Relaxed structures from a DFT study of these cases:
- a 2-atom Sn cluster on bare β-Mo2N(001)
- a single Sn adatom on bare β-Mo2N(001)
- a 3-atom Sn cluster on bare β-Mo2N(001)
- a 4-atom Sn cluster on bare β-Mo2N(001)
- a 5-atom Sn cluster on bare β-Mo2N(001)
- a 6-atom Sn cluster on bare β-Mo2N(001)

They can include metastable forms and reference structures, such as a clean host or a free molecule. Learned potentials proposed many of the starting structures, and made any amorphous part.

A slab (Mo64N32Sn6, net moment 0.3 μB), relaxed in r2SCAN+rVV10 with the first 48 atoms held:
102
Lattice="12.0144 0 0 0 12.0144 0 0 0 24.9" pbc="T T F"
Mo 3.004 0 2
Mo 9.011 0 2
Mo 0 3.004 2
Mo 6.007 3.004 2
Mo 3.004 6.007 2
Mo 9.011 6.007 2
Mo 0 9.011 2
Mo 6.007 9.011 2
N 4.505 1.502 2.11
N 10.513 1.502 2.11
N 1.502 4.505 2.11
N 7.509 4.505 2.11
N 4.505 7.509 2.11
N 10.513 7.509 2.11
N 1.502 10.513 2.11
N 7.509 10.513 2.11
Mo 0 0 2.221
Mo 6.007 0 2.221
Mo 3.004 3.004 2.221
Mo 9.011 3.004 2.221
Mo 0 6.007 2.221
Mo 6.007 6.007 2.221
Mo 3.004 9.011 2.221
Mo 9.011 9.011 2.221
Mo 1.502 1.502 3.975
Mo 7.509 1.502 3.975
Mo 4.505 4.505 3.975
Mo 10.513 4.505 3.975
Mo 1.502 7.509 3.975
Mo 7.509 7.509 3.975
Mo 4.505 10.513 3.975
Mo 10.513 10.513 3.975
N 3.004 0 4.085
N 9.011 0 4.085
N 0 3.004 4.085
N 6.007 3.004 4.085
N 3.004 6.007 4.085
N 9.011 6.007 4.085
N 0 9.011 4.085
N 6.007 9.011 4.085
Mo 4.505 1.502 4.196
Mo 10.513 1.502 4.196
Mo 1.502 4.505 4.196
Mo 7.509 4.505 4.196
Mo 4.505 7.509 4.196
Mo 10.513 7.509 4.196
Mo 1.502 10.513 4.196
Mo 7.509 10.513 4.196
Mo 12.012 0.002 5.948
Mo 3.007 9.005 5.983
N 1.494 1.491 6.073
N 7.5 1.496 6.073
Mo 8.993 3.021 6.13
N 4.494 4.493 6.072
N 10.516 4.512 6.073
N 1.511 7.505 6.051
N 7.52 7.518 6.071
N 4.507 10.5 6.051
N 10.522 10.519 6.072
Mo 2.977 2.975 6.197
Mo 0.007 6.022 6.201
Mo 6.004 6.011 6.168
Mo 9.039 9.037 6.197
Mo 5.992 12.008 6.201
Mo 3.059 0.041 6.268
Mo 6.021 3.034 6.289
Mo 0.052 3.066 6.272
Mo 3.021 6.022 6.289
Mo 8.98 5.993 6.291
Mo 5.992 8.994 6.289
Mo 11.973 8.956 6.267
Mo 8.948 11.961 6.271
N 12 0.014 7.965
Mo 4.472 1.472 8.048
Mo 10.534 1.481 7.987
Mo 1.457 4.466 8.043
Mo 7.488 4.526 7.963
Mo 4.536 4.554 8.049
Mo 4.493 7.523 7.984
Mo 7.461 7.479 8.048
Mo 10.543 7.544 8.047
N 3.017 8.998 7.999
Mo 1.468 10.547 7.994
Mo 7.55 10.559 8.043
Mo 7.582 1.464 8.093
Mo 1.611 1.594 8.114
Mo 10.55 4.434 8.093
Mo 1.398 7.495 8.085
Mo 10.422 10.404 8.114
Mo 4.522 10.617 8.085
N 8.932 3.083 8.244
N 6.031 0.042 8.333
N 3.09 3.103 8.341
N 11.973 5.985 8.333
N 8.912 8.924 8.341
N 6.002 6.013 8.392
Sn 9.061 0.046 10.055
Sn 11.969 2.957 10.055
Sn 0.028 8.988 10.148
Sn 3.03 11.991 10.147
Sn 3.14 8.876 10.375
Sn 0.041 11.979 10.809

A slab (Mo64N32Sn6), relaxed in RPBE with the first 48 atoms held:
102
Lattice="12.0144 0 0 0 12.0144 0 0 0 24.9" pbc="T T F"
Mo 3.004 0 2
Mo 9.011 0 2
Mo 0 3.004 2
Mo 6.007 3.004 2
Mo 3.004 6.007 2
Mo 9.011 6.007 2
Mo 0 9.011 2
Mo 6.007 9.011 2
N 4.505 1.502 2.11
N 10.513 1.502 2.11
N 1.502 4.505 2.11
N 7.509 4.505 2.11
N 4.505 7.509 2.11
N 10.513 7.509 2.11
N 1.502 10.513 2.11
N 7.509 10.513 2.11
Mo 0 0 2.221
Mo 6.007 0 2.221
Mo 3.004 3.004 2.221
Mo 9.011 3.004 2.221
Mo 0 6.007 2.221
Mo 6.007 6.007 2.221
Mo 3.004 9.011 2.221
Mo 9.011 9.011 2.221
Mo 1.502 1.502 3.975
Mo 7.509 1.502 3.975
Mo 4.505 4.505 3.975
Mo 10.513 4.505 3.975
Mo 1.502 7.509 3.975
Mo 7.509 7.509 3.975
Mo 4.505 10.513 3.975
Mo 10.513 10.513 3.975
N 3.004 0 4.085
N 9.011 0 4.085
N 0 3.004 4.085
N 6.007 3.004 4.085
N 3.004 6.007 4.085
N 9.011 6.007 4.085
N 0 9.011 4.085
N 6.007 9.011 4.085
Mo 4.505 1.502 4.196
Mo 10.513 1.502 4.196
Mo 1.502 4.505 4.196
Mo 7.509 4.505 4.196
Mo 4.505 7.509 4.196
Mo 10.513 7.509 4.196
Mo 1.502 10.513 4.196
Mo 7.509 10.513 4.196
Mo -0.001 0.001 6.064
N 1.5 1.5 6.113
N 7.505 1.498 6.124
N 4.498 4.497 6.119
N 10.517 4.509 6.124
N 1.503 7.502 6.09
N 7.518 7.516 6.119
Mo 3.002 9.012 6.098
N 4.512 10.512 6.09
N 10.515 10.514 6.113
Mo 9.003 3.012 6.227
Mo 6.005 6.009 6.23
Mo 3.042 0.03 6.315
Mo 2.98 2.98 6.262
Mo 6.023 3.029 6.338
Mo 0.039 3.054 6.323
Mo 0.006 6.022 6.266
Mo 3.02 6.025 6.337
Mo 8.985 5.992 6.338
Mo 5.989 8.994 6.336
Mo 9.034 9.035 6.262
Mo 11.985 8.972 6.315
Mo 5.993 12.008 6.266
Mo 8.961 11.976 6.323
N 12.003 0.011 8.105
Mo 4.472 1.473 8.13
Mo 10.527 1.487 8.11
Mo 1.462 4.47 8.126
Mo 4.53 4.543 8.119
Mo 7.489 4.525 8.056
Mo 4.503 7.512 8.079
Mo 7.471 7.485 8.119
Mo 10.541 7.543 8.13
N 3.023 8.992 8.137
Mo 1.474 10.54 8.116
Mo 7.544 10.552 8.126
Mo 7.57 1.47 8.169
Mo 1.586 1.575 8.187
Mo 10.545 4.445 8.169
Mo 1.419 7.517 8.159
Mo 10.439 10.428 8.187
Mo 4.498 10.596 8.16
N 6.019 0.029 8.426
N 3.072 3.084 8.438
N 8.937 3.078 8.379
N 11.986 5.995 8.426
N 8.931 8.942 8.438
N 6.007 6.008 8.492
Sn 9.014 0.024 10.245
Sn 11.99 3.002 10.245
Sn 3.062 0 10.334
Sn 0 8.953 10.334
Sn 3.169 8.846 10.594
Sn 0.012 12.004 11.023

A slab (Mo64N32Sn6, net moment 0.1 μB), relaxed in r2SCAN+rVV10 with the first 48 atoms held:
102
Lattice="12.0144 0 0 0 12.0144 0 0 0 24.9" pbc="T T F"
Mo 3.004 0 2
Mo 9.011 0 2
Mo 0 3.004 2
Mo 6.007 3.004 2
Mo 3.004 6.007 2
Mo 9.011 6.007 2
Mo 0 9.011 2
Mo 6.007 9.011 2
N 4.505 1.502 2.11
N 10.513 1.502 2.11
N 1.502 4.505 2.11
N 7.509 4.505 2.11
N 4.505 7.509 2.11
N 10.513 7.509 2.11
N 1.502 10.513 2.11
N 7.509 10.513 2.11
Mo 0 0 2.221
Mo 6.007 0 2.221
Mo 3.004 3.004 2.221
Mo 9.011 3.004 2.221
Mo 0 6.007 2.221
Mo 6.007 6.007 2.221
Mo 3.004 9.011 2.221
Mo 9.011 9.011 2.221
Mo 1.502 1.502 3.975
Mo 7.509 1.502 3.975
Mo 4.505 4.505 3.975
Mo 10.513 4.505 3.975
Mo 1.502 7.509 3.975
Mo 7.509 7.509 3.975
Mo 4.505 10.513 3.975
Mo 10.513 10.513 3.975
N 3.004 0 4.085
N 9.011 0 4.085
N 0 3.004 4.085
N 6.007 3.004 4.085
N 3.004 6.007 4.085
N 9.011 6.007 4.085
N 0 9.011 4.085
N 6.007 9.011 4.085
Mo 4.505 1.502 4.196
Mo 10.513 1.502 4.196
Mo 1.502 4.505 4.196
Mo 7.509 4.505 4.196
Mo 4.505 7.509 4.196
Mo 10.513 7.509 4.196
Mo 1.502 10.513 4.196
Mo 7.509 10.513 4.196
Mo 0 6.005 6.037
Mo 12.013 0 6.082
N 1.507 1.505 6.06
N 7.516 1.508 6.062
N 4.5 4.497 6.06
N 10.522 4.513 6.08
Mo 6.006 6.008 6.081
N 1.492 7.497 6.081
N 7.513 7.514 6.059
N 4.497 10.503 6.062
N 10.505 10.507 6.059
Mo 6.008 0.001 6.155
Mo 3.011 2.995 6.185
Mo 9.034 3.027 6.179
Mo 2.979 8.986 6.178
Mo 9 9.021 6.184
Mo 3.028 0.011 6.274
Mo 5.995 2.977 6.275
Mo 11.984 2.959 6.266
Mo 3.048 6.038 6.266
Mo 8.968 5.978 6.265
Mo 6.02 9.036 6.275
Mo 0.029 9.053 6.265
Mo 8.984 12 6.276
Mo 4.53 1.477 7.957
Mo 7.479 1.473 8.036
Mo 10.569 1.509 7.993
Mo 7.514 4.56 7.989
Mo 4.5 7.453 7.993
Mo 1.447 10.508 7.988
Mo 4.533 10.542 8.035
Mo 7.486 10.535 7.956
Mo 1.514 1.573 8.077
Mo 10.374 4.371 8.115
Mo 4.436 4.492 8.076
Mo 1.456 4.551 8.085
N 0.002 6.006 8.079
Mo 7.588 7.52 8.076
Mo 10.563 7.459 8.078
Mo 1.636 7.649 8.115
Mo 10.501 10.434 8.076
N 6.009 6.008 8.164
N 12.013 12.013 8.163
N 3.083 2.925 8.322
N 8.91 2.905 8.311
N 3.103 9.112 8.311
N 8.938 9.083 8.323
N 6.01 12.011 8.391
Sn 11.969 2.905 10.002
Sn 8.889 5.957 10.019
Sn 3.105 6.054 9.998
Sn 0.05 9.131 10.02
Sn 11.026 6.994 11.467
Sn 1.105 4.902 11.573

A slab (Mo64N32Sn6), relaxed in RPBE with the first 48 atoms held:
102
Lattice="12.0144 0 0 0 12.0144 0 0 0 24.9" pbc="T T F"
Mo 3.004 0 2
Mo 9.011 0 2
Mo 0 3.004 2
Mo 6.007 3.004 2
Mo 3.004 6.007 2
Mo 9.011 6.007 2
Mo 0 9.011 2
Mo 6.007 9.011 2
N 4.505 1.502 2.11
N 10.513 1.502 2.11
N 1.502 4.505 2.11
N 7.509 4.505 2.11
N 4.505 7.509 2.11
N 10.513 7.509 2.11
N 1.502 10.513 2.11
N 7.509 10.513 2.11
Mo 0 0 2.221
Mo 6.007 0 2.221
Mo 3.004 3.004 2.221
Mo 9.011 3.004 2.221
Mo 0 6.007 2.221
Mo 6.007 6.007 2.221
Mo 3.004 9.011 2.221
Mo 9.011 9.011 2.221
Mo 1.502 1.502 3.975
Mo 7.509 1.502 3.975
Mo 4.505 4.505 3.975
Mo 10.513 4.505 3.975
Mo 1.502 7.509 3.975
Mo 7.509 7.509 3.975
Mo 4.505 10.513 3.975
Mo 10.513 10.513 3.975
N 3.004 0 4.085
N 9.011 0 4.085
N 0 3.004 4.085
N 6.007 3.004 4.085
N 3.004 6.007 4.085
N 9.011 6.007 4.085
N 0 9.011 4.085
N 6.007 9.011 4.085
Mo 4.505 1.502 4.196
Mo 10.513 1.502 4.196
Mo 1.502 4.505 4.196
Mo 7.509 4.505 4.196
Mo 4.505 7.509 4.196
Mo 10.513 7.509 4.196
Mo 1.502 10.513 4.196
Mo 7.509 10.513 4.196
N 1.506 1.507 6.107
N 7.515 1.508 6.112
N 4.5 4.501 6.108
N 10.52 4.513 6.12
N 1.495 7.502 6.12
N 7.515 7.513 6.107
N 4.499 10.507 6.112
N 10.508 10.507 6.108
Mo 0 0 6.201
Mo 6.007 0 6.225
Mo 9.032 3.026 6.247
Mo 0 6.008 6.184
Mo 6.007 6.007 6.201
Mo 2.982 8.989 6.247
Mo 3.024 0.011 6.327
Mo 3.003 3.004 6.252
Mo 5.996 2.983 6.328
Mo 11.991 2.968 6.316
Mo 3.039 6.031 6.315
Mo 8.976 5.984 6.315
Mo 0.023 9.046 6.314
Mo 6.018 9.031 6.327
Mo 9.011 9.01 6.253
Mo 8.991 12.004 6.328
Mo 4.521 1.487 8.048
Mo 7.494 10.528 8.048
Mo 7.478 1.471 8.11
Mo 10.549 1.521 8.097
Mo 7.528 4.543 8.097
Mo 4.487 7.473 8.097
Mo 1.465 10.494 8.097
Mo 4.537 10.544 8.11
Mo 1.483 1.555 8.152
Mo 10.423 4.416 8.185
Mo 1.479 4.529 8.195
Mo 4.452 4.525 8.152
Mo 7.562 7.49 8.152
Mo 10.537 7.486 8.198
Mo 1.591 7.599 8.185
Mo 10.532 10.459 8.152
N 0 0 8.325
N 0 6.007 8.252
N 6.007 6.007 8.325
N 3.075 2.932 8.416
N 8.931 2.924 8.403
N 3.083 9.09 8.403
N 8.939 9.082 8.416
N 6.007 0 8.498
Sn 11.944 2.873 10.191
Sn 8.881 5.936 10.19
Sn 3.131 6.077 10.191
Sn 0.072 9.139 10.193
Sn 1.067 4.939 11.815
Sn 10.933 7.088 11.82
